Relaxed structures: amorphous W45Si33Mo22

A learned potential made each cell by melting and quenching, and DFT then relaxed it at 0 K.

A cell of the glass, with its volume free (22 Mo, 33 Si and 45 W atoms), relaxed in r2SCAN:
100
Lattice="11.4628 0 0 0 11.4628 0 0 0 11.4628" pbc="T T T"
Si 3.837 3.568 0.333
W 8.552 2.889 0.38
Si 7.297 7.354 0.354
W 5.111 8.64 0.393
W 2.753 1.339 0.546
Si 4.689 11.288 0.566
Si 11.088 6.371 0.721
Si 7.29 0.707 0.805
W 2.061 7.175 0.842
Mo 4.297 5.992 0.887
W 1.49 4.367 1.343
W 7.822 9.712 1.291
W 5.96 2.732 1.85
Mo 9.641 0.852 1.969
W 10.263 4.194 1.973
W 10.51 9.461 2.008
W 7.501 5.202 2.093
Si 1.909 10.788 2.098
W 9.232 7.206 2.265
Si 5.632 10.063 2.483
Mo 1.195 1.69 2.714
W 3.427 8.603 2.711
Mo 3.529 3.37 2.781
Mo 6.345 7.643 2.778
Mo 4.234 0.691 3.047
Si 5.138 5.211 3.062
Mo 0.391 6.725 3.054
Si 2.747 5.955 3.23
W 6.899 0.594 3.344
W 8.134 3.103 3.623
Si 1.062 9.085 3.635
Si 10.568 2.511 3.828
Mo 8.477 9.814 3.82
W 11.143 11.151 3.941
Mo 1.051 3.984 4.096
W 9.667 5.433 4.328
Si 5.49 2.792 4.554
W 2.591 11.027 4.632
Si 8.09 7.409 4.679
W 6.764 5.215 4.802
Si 4.885 7.136 4.771
Mo 5.084 9.687 4.84
W 9.01 1.062 5.011
W 3.022 2.203 5.089
W 10.548 8.337 5.081
Mo 2.538 8.05 5.309
Mo 3.695 4.928 5.385
W 0.909 6.008 5.634
Si 7.205 10.959 5.749
Mo 0.436 1.433 5.764
W 4.987 0.67 6.136
Mo 10.607 3.918 6.245
Si 10.13 10.71 6.299
Mo 7.246 2.511 6.383
W 0.978 9.992 6.371
Si 1.7 3.658 6.698
W 8.483 8.892 6.733
Si 8.29 4.872 6.81
Si 6.659 7.403 6.803
Si 3.542 10.178 6.877
W 10.318 6.54 7.108
Si 9.806 1.841 7.226
W 5.8 5.239 7.26
W 4.246 7.732 7.323
W 2.285 0.996 7.441
W 4.616 2.894 7.556
W 5.975 9.777 7.638
Si 1.212 7.577 7.697
Si 3.135 5.428 7.821
Mo 8.428 11.406 8.023
Si 6.421 1.322 8.492
W 11.161 0.236 8.626
Mo 0.315 2.84 8.645
W 10.497 9.093 8.553
Si 9.76 4.463 8.677
W 8.309 6.75 8.748
W 1.918 9.813 8.795
Mo 4.122 0.259 9.123
W 7.308 3.824 9.169
Si 8.006 9.169 9.345
Si 3.022 2.59 9.503
Si 4.429 9.195 9.505
Si 9.277 1.958 9.616
Mo 11.263 6.287 9.594
W 4.61 4.616 9.691
W 5.753 6.943 9.707
Mo 2.907 7.135 9.762
Si 1.698 0.612 9.947
W 6.446 10.858 10.218
W 1.958 4.698 10.35
Si 0.711 8.384 10.488
Mo 5.645 2.065 10.786
W 9.219 11.086 10.76
Si 10.999 4.117 10.92
W 8.884 5.495 11.147
W 9.668 8.285 11.069
W 2.714 9.81 11.347
W 11.291 1.773 11.435
Si 6.425 4.511 11.406
Mo 0.214 10.62 11.413

A cell of the glass, with its volume free (22 Mo, 33 Si and 45 W atoms), relaxed in r2SCAN:
100
Lattice="11.4808 0 0 0 11.4808 0 0 0 11.4808" pbc="T T T"
Si 5.946 0.299 0.061
W 1.951 4.688 0.181
Si 5.92 7.071 0.29
W 10.56 8.242 0.346
W 3.51 0.953 0.413
W 10.711 5.193 0.537
Si 4.429 9.815 0.469
W 8.389 0.507 0.642
Mo 4.565 4.351 0.631
W 0.576 2.389 0.751
Mo 7.454 4.907 0.894
W 1.539 9.647 1.257
W 3.538 7.397 1.422
Si 8.955 9.794 1.434
W 9.501 2.926 1.476
Mo 10.829 11.385 1.497
W 6.383 2.146 1.652
Si 2.944 3.119 1.916
W 0.775 6.737 1.869
W 7.822 7.78 1.968
W 6.524 10.705 2.247
W 5.84 6.083 2.718
W 1.849 0.968 2.756
Si 4.334 1.18 2.796
W 9.525 5.797 2.758
W 0.659 3.914 2.899
W 3.742 10.115 2.873
Si 5.674 8.54 2.952
W 10.621 8.608 3.125
Si 7.747 3.789 3.175
Si 10.987 1.578 3.341
Mo 2.824 5.572 3.266
Mo 5.226 3.786 3.498
Si 2.037 8.138 3.456
W 8.534 1.298 3.615
Mo 8.409 10.17 3.9
Mo 1.041 10.427 4.047
Si 0.169 6.257 4.196
W 6.102 0.785 4.403
Mo 2.909 2.864 4.396
W 10.054 3.742 4.428
Mo 4.385 7.32 4.656
W 7.487 7.599 4.652
Si 3.172 9.401 5.182
Si 8.709 5.546 5.341
W 3.423 0.434 5.369
Mo 5.813 9.827 5.352
Mo 0.788 1.513 5.545
Si 0.001 8.521 5.471
W 7.525 3.113 5.597
Si 3.724 4.947 5.635
Si 5.026 2.642 5.713
W 6.173 5.524 5.711
W 1.145 4.451 5.789
Mo 10.447 10.93 5.817
W 2.01 6.936 5.938
Si 9.742 1.899 6.224
Si 8.495 9.294 6.255
W 7.767 0.252 6.39
Mo 1.48 10.18 6.803
Si 5.904 7.694 6.98
Si 11.327 6.551 7.105
W 10.147 4.296 7.155
W 3.055 2.91 7.281
Mo 8.774 7.093 7.326
W 5.414 0.765 7.404
Mo 3.95 9.29 7.484
Si 0.499 2.657 7.823
W 5.53 3.865 7.787
Si 7.784 4.855 7.76
Si 2.932 0.386 7.947
Mo 4.104 6.165 7.949
W 10.699 9.017 7.917
Si 9.491 0.073 8.149
W 8.006 2.423 8.222
W 6.867 9.57 8.232
W 1.764 7.796 8.442
W 1.496 5.098 8.536
Mo 0.383 0.198 8.568
Mo 6.921 6.669 9.328
W 7.37 0.276 9.5
W 10.721 6.337 9.517
Si 3.632 4.1 9.556
Si 8.881 8.272 9.556
W 4.654 10.95 9.602
W 2.042 2.095 9.865
W 5.211 2.206 9.93
Si 11.467 3.79 10.027
Mo 4.622 8.332 9.959
Si 6.301 4.404 10.146
Mo 9.024 4.366 10.057
Si 0.678 9.487 10.088
Mo 10.13 1.602 10.281
Mo 9.761 10.404 10.333
Si 3.683 6.213 10.499
Si 7.651 2.523 10.908
W 1.43 7.244 10.917
Si 1.089 0.092 11.128
W 7.049 9.454 11.068
Si 8.687 6.689 11.307

A cell of the glass, with its volume free (22 Mo, 33 Si and 45 W atoms), relaxed in r2SCAN:
100
Lattice="11.438 0 0 0 11.438 0 0 0 11.438" pbc="T T T"
Si 4.888 3.617 0.113
W 3.105 5.655 0.082
W 1.25 0.883 0.166
Si 8.826 9.943 0.276
Si 0.846 4.513 0.836
Mo 10.301 2.688 0.879
W 7.578 3.795 0.886
Si 9.217 6.909 1.126
W 0.238 7.109 1.286
Si 5.107 10.87 1.518
Mo 7.186 8.25 1.593
Mo 10.243 0.168 1.665
Si 4.928 6.971 1.687
Mo 2.831 3.157 1.847
W 5.861 1.859 1.931
W 1.382 9.672 1.884
Si 7.305 5.827 2.189
W 7.441 10.947 2.216
W 3.013 0.476 2.427
Si 8.449 1.919 2.449
W 5.042 4.671 2.36
W 9.956 4.808 2.407
Si 0.814 1.689 2.52
Mo 2.568 6.758 2.514
Mo 9.859 9.048 2.465
W 4.246 9.029 2.979
Si 0.762 4.059 3.293
Si 0.587 8.328 3.743
W 7.577 3.803 3.899
Mo 8.813 6.9 3.852
W 0.287 11.031 3.929
Si 9.226 11.106 3.935
W 5.81 7.094 4
W 4.77 2.705 4.092
W 10.386 2.133 4.177
W 4.927 11.219 4.341
W 2.967 4.969 4.359
W 7.396 9.395 4.436
Si 2.643 10.27 4.449
W 7.189 1.133 4.622
Mo 2.345 1.98 4.699
Si 5.569 4.893 4.914
W 0.419 6.169 4.88
W 2.857 7.679 4.994
Mo 9.86 4.5 5.211
W 10.032 8.812 5.232
Si 0.929 3.829 5.729
Si 0.647 0.867 6.109
Si 4.923 1.429 6.119
Si 8.444 2.602 6.096
W 5.358 9.049 6.061
Mo 7.397 6.565 6.206
W 0.946 9.827 6.221
Si 3.708 3.666 6.399
Si 9.867 6.586 6.448
W 9.424 11.369 6.369
W 4.66 6.308 6.715
W 6.223 3.52 6.856
W 3.04 11.313 6.855
Si 7.976 9.088 7
W 6.583 11.23 6.986
Mo 10.627 2.527 7.114
Mo 2.235 5.626 7.113
Si 3.156 8.622 7.267
Mo 0.593 7.577 7.462
W 1.878 2.56 7.76
Mo 11.259 4.985 7.809
Mo 8.705 4.467 7.984
Si 10.451 9.442 7.954
W 4.422 1.876 8.43
W 0.071 0.217 8.536
W 8.658 1.532 8.508
Si 6.41 5.624 8.455
W 6.109 8.199 8.55
Mo 9.123 7.302 8.699
Mo 4.12 4.503 8.951
Mo 4.464 10.313 8.964
W 1.622 9.52 9.092
W 3.401 7.105 9.246
Mo 8.566 10.437 9.224
Si 2.496 0.559 9.399
Si 6.4 0.673 9.366
Si 1.569 5.12 9.578
W 6.567 3.248 9.651
W 0.078 2.891 9.873
Si 11.267 7.606 9.973
Si 8.068 5.481 10.246
Si 9.01 3.216 10.262
W 2.588 2.997 10.524
Si 10.19 0.739 10.58
Si 7.51 7.921 10.575
W 10.403 5.324 10.751
Mo 5.842 5.904 11.007
Mo 6.406 10.198 10.951
W 4.494 1.152 11.149
Mo 4.685 8.345 11.197
W 11.367 9.869 11.176
Si 2.072 8.063 11.299
W 7.851 1.135 11.428
W 3.113 10.345 11.428

A cell of the glass, with its volume free (22 Mo, 33 Si and 45 W atoms), relaxed in r2SCAN:
100
Lattice="11.4639 0 0 0 11.4639 0 0 0 11.4639" pbc="T T T"
Mo 0.61 5.385 0.044
Mo 6.601 0.759 0.059
W 4.474 2.788 0.069
W 4.724 7.522 0.17
W 9.112 4.811 0.532
Mo 11.099 11.301 0.749
Si 2.596 6.518 0.977
Si 8.509 10.693 1.215
Si 6.933 6.079 1.274
W 0.313 8.245 1.3
W 6.225 9.622 1.255
Mo 6.957 3.322 1.47
Mo 4.619 5.152 1.518
W 8.679 7.971 1.473
Mo 9.178 1.784 1.614
W 2.389 3.686 1.606
W 4.156 0.641 1.761
Si 0.95 1.63 1.814
Si 3.653 8.93 1.985
Si 10.511 6.207 2.127
Mo 11.071 3.772 2.313
Mo 1.964 10.697 2.415
Si 4.783 2.866 2.692
W 6.582 0.524 2.756
W 10.424 9.929 2.813
Mo 1.404 6.222 3.044
Mo 5.549 7.486 2.999
Si 8.778 3.777 3.307
W 6.415 4.827 3.647
Si 8.029 6.825 3.649
W 7.856 9.384 3.641
Si 5.332 9.907 3.552
Mo 11.17 0.77 3.805
Si 8.756 0.411 3.885
W 2.545 1.928 3.859
Si 1.298 8.689 4.012
W 3.736 4.968 4.087
Si 1.461 4.084 4.22
Mo 10.434 7.733 4.217
Si 3.471 7.505 4.516
W 10.701 4.905 4.647
W 7.187 2.365 4.757
Mo 4.381 0.102 4.91
Si 1.707 11.226 4.898
Si 4.562 2.587 5.103
Si 6.101 6.623 5.348
Si 9.968 10.249 5.315
W 0.46 2.28 5.718
W 8.28 5.25 5.656
W 7.149 10.88 5.7
W 1.434 6.441 5.813
Mo 5.401 8.809 5.829
Si 9.505 3.046 5.895
W 8.31 8.141 6.036
W 2.733 9.406 6.22
W 5.601 4.417 6.327
W 2.741 3.842 6.43
Si 10.382 6.435 6.521
Si 8.331 1.249 6.739
W 11.404 8.678 6.797
W 2.964 1.117 6.859
W 3.927 6.484 6.895
Mo 0.341 11.356 7.005
Mo 5.744 1.772 7.129
Si 0.246 4.341 7.093
Si 4.901 10.796 7.326
W 7.717 3.581 7.835
W 9.336 10.483 7.756
Mo 6.451 6.434 7.922
Si 2.07 7.848 7.987
W 6.97 9.268 8.121
W 10.161 1.991 8.254
W 9.167 7.498 8.38
W 1.44 2.299 8.58
W 4.285 3.872 8.682
W 1.939 5.292 8.729
Mo 7.263 0.442 8.823
W 4.45 8.723 8.779
W 2.292 10.487 8.809
Si 0.098 6.883 8.907
W 10.61 4.511 9.311
W 4.225 0.769 9.39
Si 8.287 5.428 9.549
Si 4.182 6.276 9.524
Mo 11.231 9.354 9.547
Si 0.213 0.375 9.662
Si 6.103 2.486 9.659
Si 8.789 9.359 10.219
Si 6.107 10.031 10.27
W 8.429 2.842 10.441
W 2.078 7.769 10.43
Mo 9.316 0.309 10.469
Si 2.266 3.627 10.55
Mo 7.112 7.544 10.523
Mo 6.088 4.915 10.619
W 10.162 7.158 10.954
W 2.241 1.024 11.173
W 11.142 2.622 11.151
Si 1.457 9.99 11.348
W 3.842 10.234 11.27

A cell of the glass, with its volume free (22 Mo, 33 Si and 45 W atoms), relaxed in r2SCAN:
100
Lattice="11.4439 0 0 0 11.4439 0 0 0 11.4439" pbc="T T T"
W 0.98 9.39 0.281
Si 9.439 1.854 0.472
Si 5.316 7.516 0.476
Mo 7.758 8.441 0.492
Si 11.051 5.376 0.711
Si 3.457 9.945 0.713
Mo 2.268 0.717 0.754
Si 6.998 5.672 0.836
Mo 5.282 0.695 0.893
Si 6.155 3.134 1.134
W 0.44 2.947 1.175
W 4.563 5.209 1.163
Mo 11.18 0.11 1.29
W 8.952 4.031 1.509
W 3.233 2.878 1.849
W 1.95 5.458 1.845
Mo 5.726 9.669 1.797
Si 9.866 9.13 1.877
W 8.485 11.195 1.943
W 9.07 6.723 2.039
W 0.406 7.542 1.967
Mo 3.465 7.863 2.37
W 1.95 10.02 2.94
Mo 7.544 2.029 2.987
W 6.04 7.21 2.973
W 3.864 0.352 3.139
Mo 10.3 1.887 3.106
Si 1.348 1.218 3.16
Mo 6.751 4.704 3.213
W 10.966 5.117 3.291
Si 6.477 11.244 3.433
Si 5.139 2.709 3.581
Si 1.533 3.82 3.621
W 10.853 10.515 3.579
Mo 3.869 4.946 3.722
W 7.984 9.144 3.761
Si 9.085 3.773 4.071
W 1.749 7.099 4.329
Si 8.159 6.703 4.365
Mo 10.482 7.624 4.501
Mo 4.889 9.64 4.548
Mo 8.592 0.338 4.836
Si 4.221 7.112 4.843
W 2.941 2.317 4.918
Si 0.972 9.345 5.339
W 5.546 0.901 5.393
Mo 0.076 3.165 5.532
W 0.161 0.511 5.602
Si 6.715 5.518 5.73
Si 0.205 5.667 5.744
Si 9.857 9.714 5.652
Si 3.16 11.204 5.681
Mo 7.579 3.022 5.789
Mo 9.296 5.261 6.045
W 5.102 3.609 6.081
Si 7.141 10.237 6.102
W 2.56 5.122 6.159
W 6.118 8.021 6.307
Si 9.535 1.614 6.641
Mo 8.618 7.882 6.728
W 3.057 8.317 6.701
Si 1.894 2.506 7.121
W 4.789 5.879 7.324
Mo 0.573 7.611 7.274
Mo 7.178 0.954 7.409
W 4.836 10.447 7.563
W 1.524 10.733 7.571
W 4.116 1.557 7.662
W 9.845 10.7 7.857
Si 8.932 3.411 8.155
W 0.832 4.574 8.229
W 11.301 1.865 8.262
W 7.447 5.45 8.266
Si 10.101 5.82 8.358
Si 5.795 3.39 8.544
Si 3.351 3.974 8.473
Si 2.613 6.495 8.64
Si 4.777 8.006 8.559
W 7.328 9.917 8.849
Mo 9.286 8.028 9.147
Si 0.005 9.17 9.233
W 2.523 9.101 9.338
W 8.91 1.185 9.48
W 6.005 0.972 9.714
Si 6.893 7.411 9.765
Mo 3.378 0.114 9.918
W 4.882 5.595 9.933
W 0.518 0.053 9.955
Mo 0.496 6.728 10.096
Si 1.596 2.313 10.229
W 10.643 3.681 10.276
W 7.516 3.414 10.39
W 5.223 9.562 10.399
W 4.205 2.827 10.621
W 8.912 5.732 10.673
W 2.191 4.63 10.763
W 9.677 10.306 10.823
W 2.926 7.28 11.208
Si 7.26 10.94 11.24
Si 10.242 7.838 11.425

A cell of the glass, with its volume free (22 Mo, 33 Si and 45 W atoms), relaxed in r2SCAN:
100
Lattice="11.4392 0 0 0 11.4392 0 0 0 11.4392" pbc="T T T"
Mo 3.797 7.842 0.013
Mo 10.013 1.343 0.08
Mo 10.727 4.284 0.234
Si 10.392 10.197 0.158
Mo 2.65 4.343 0.467
Si 7.98 11.002 0.466
W 5.637 5.422 0.56
Si 6.682 7.641 0.715
Mo 5.738 9.842 0.85
W 0.925 11.437 1.266
W 6.973 1.587 1.381
W 3.128 1.845 1.416
W 10.701 6.795 1.478
Mo 8.707 8.887 1.596
Si 9.191 2.911 1.834
Si 2.528 9.5 1.904
Si 0.904 4.967 2.138
W 8.154 5.384 2.073
Si 6.013 3.673 2.235
Si 4.59 0.008 2.297
W 9.658 0.168 2.342
W 0.329 2.395 2.341
W 2.169 7.085 2.296
Si 4.702 6.958 2.389
W 3.737 4.647 2.834
W 11.438 9.208 2.769
W 6.929 8.039 3.33
W 6.922 11.09 3.253
Mo 2.33 0.046 3.52
W 10.248 4.524 3.461
Si 2.476 2.635 3.641
Mo 4.446 9.158 3.606
W 9.509 7.27 3.657
Mo 4.87 1.994 3.921
W 7.704 2.698 3.852
W 5.97 5.382 4.113
Si 0.518 6.999 4.271
W 9.136 9.93 4.428
W 1.421 4.675 4.627
W 2.078 9.075 4.641
Si 0.158 10.965 4.609
Si 9.398 1.082 4.68
Si 8.321 5.148 4.847
Si 11.413 2.514 4.891
W 3.312 6.717 5.006
Si 6.722 0.906 5.443
Mo 4.317 11.102 5.371
W 3.869 4.025 5.459
Mo 6.604 9.748 5.528
Si 5.676 7.436 5.602
W 8.252 7.704 5.823
Mo 2.244 1.69 5.891
W 10.97 8.705 5.996
W 6.499 3.515 6.126
Mo 10.451 5.896 6.133
W 9.342 3.259 6.264
Si 4.745 1.776 6.626
W 10.736 0.435 6.779
W 1.715 10.65 6.815
Si 1.867 8.011 6.889
W 0.412 3.83 7.042
Si 2.244 5.605 7.033
W 4.284 8.913 7.15
Si 8.87 9.994 7.142
W 7.604 5.642 7.271
Si 8.422 1.159 7.431
W 4.902 5.735 7.382
Si 6.83 8.748 7.788
Mo 6.281 11.3 7.789
W 3.216 3.346 7.89
Si 1.29 1.75 8.228
Mo 9.157 7.523 8.284
W 3.643 0.272 8.375
Si 8.024 3.361 8.418
Mo 0.587 6.828 8.611
W 11.091 9.423 8.599
W 5.66 2.707 8.847
Mo 9.847 5.052 8.926
W 10.338 2.449 9.033
Si 3.444 7.091 8.967
W 2.376 9.237 9.144
Si 9.798 11.395 9.292
W 1.189 4.324 9.542
Si 6.604 5.02 9.599
W 6.048 7.4 9.629
Si 4.938 9.671 9.635
W 0.847 0.083 9.949
Mo 7.742 1.185 9.864
W 4.104 4.903 9.899
Mo 8.206 9.501 9.946
Mo 3.128 2.12 10.201
Si 10.258 7.896 10.594
Mo 5.491 0.49 10.657
W 8.15 3.655 11.018
W 8.415 6.349 10.974
Si 1.172 6.276 11.228
W 3.162 10.789 11.211
Si 0.899 2.324 11.273
Si 5.222 2.976 11.417
Mo 1.005 8.753 11.353
